Relaxed structures: I41/amd YSi2(001) on Pnma SrRuO3(010)

2 cells of YSi2(001) on 1 of SrRuO3(010), with [110] along [100]; the film is strained by −0.4% and −1.1% in the plane and +1.1% along its normal. The learned potential PET-MAD placed the film on the substrate, for up to three pairs of terminations. DFT then relaxed up to 6 Å on each side of the interface, with the rest of the substrate held and the rest of the film rigid, and the same atoms of each slab alone.

The interface (18 O, 6 Ru, 16 Si, 6 Sr and 8 Y atoms), relaxed in r2SCAN+rVV10:
54
Lattice="5.5315 0 0 0 5.5681 0 0 0 38.4" pbc="T T F"
Sr 2.642 0.018 6.887
Sr 5.408 2.766 6.887
O 2.786 3.092 6.887
O 0.02 5.261 6.887
O 3.987 1.23 8.623
O 1.221 1.554 8.623
Ru 0 0 8.849
Ru 2.766 2.784 8.849
O 4.31 4.014 9.074
O 1.545 4.338 9.074
O 5.511 0.307 10.811
O 2.745 2.476 10.811
Sr 0.124 2.802 10.811
Sr 2.889 5.55 10.811
O 1.544 4.335 12.514
O 4.316 3.995 12.565
Ru 0.002 0 12.779
Ru 2.755 2.77 12.779
O 1.198 1.563 12.933
O 3.959 1.2 12.992
Sr 5.412 2.761 14.686
O 2.689 3.048 14.699
O 0.094 5.307 14.697
Sr 2.659 5.543 14.797
O 4.006 1.277 16.411
O 1.197 1.591 16.481
O 4.341 4.004 16.585
Ru 5.491 0.055 16.862
Ru 2.782 2.769 16.862
O 1.597 4.422 17.062
Si 1.268 1.541 18.25
Si 4.255 4.1 18.306
Y 1.459 4.269 19.234
Y 4.116 1.376 19.344
Si 1.408 1.42 20.656
Si 4.193 4.189 20.692
Si 2.791 0.015 21.991
Si 0.041 2.791 22.02
Y 0.048 0.003 23.203
Y 2.808 2.789 23.202
Si 2.816 0.001 24.406
Si 0.05 2.785 24.406
Si 4.201 1.392 25.686
Si 1.435 4.176 25.686
Y 1.435 1.39 26.807
Y 4.2 4.174 26.807
Si 4.2 1.389 28.005
Si 1.435 4.173 28.005
Si 0.059 0.004 29.269
Si 2.825 2.788 29.269
Y 2.821 0.004 30.458
Y 0.055 2.788 30.458
Si 0.051 0.004 31.561
Si 2.817 2.788 31.561

The strained slab of I41/amd YSi2(001) alone (16 Si and 8 Y atoms), relaxed in r2SCAN+rVV10:
24
Lattice="5.5315 0 0 0 5.5681 0 0 0 26.88" pbc="T T F"
Si 1.464 1.363 6.949
Si 4.23 4.147 6.949
Y 4.231 1.363 8.084
Y 1.465 4.147 8.084
Si 1.466 1.363 9.226
Si 4.232 4.147 9.226
Si 0.082 2.753 10.477
Si 2.848 5.537 10.477
Y 2.848 2.754 11.661
Y 0.082 5.538 11.661
Si 0.082 2.754 12.795
Si 2.848 5.538 12.795
Si 4.233 1.362 14.075
Si 1.467 4.146 14.075
Y 1.466 1.36 15.196
Y 4.232 4.144 15.196
Si 4.232 1.358 16.394
Si 1.466 4.142 16.394
Si 2.856 2.757 17.658
Si 0.091 5.541 17.658
Y 0.087 2.757 18.847
Y 2.853 5.542 18.847
Si 2.849 2.757 19.95
Si 0.083 5.542 19.95
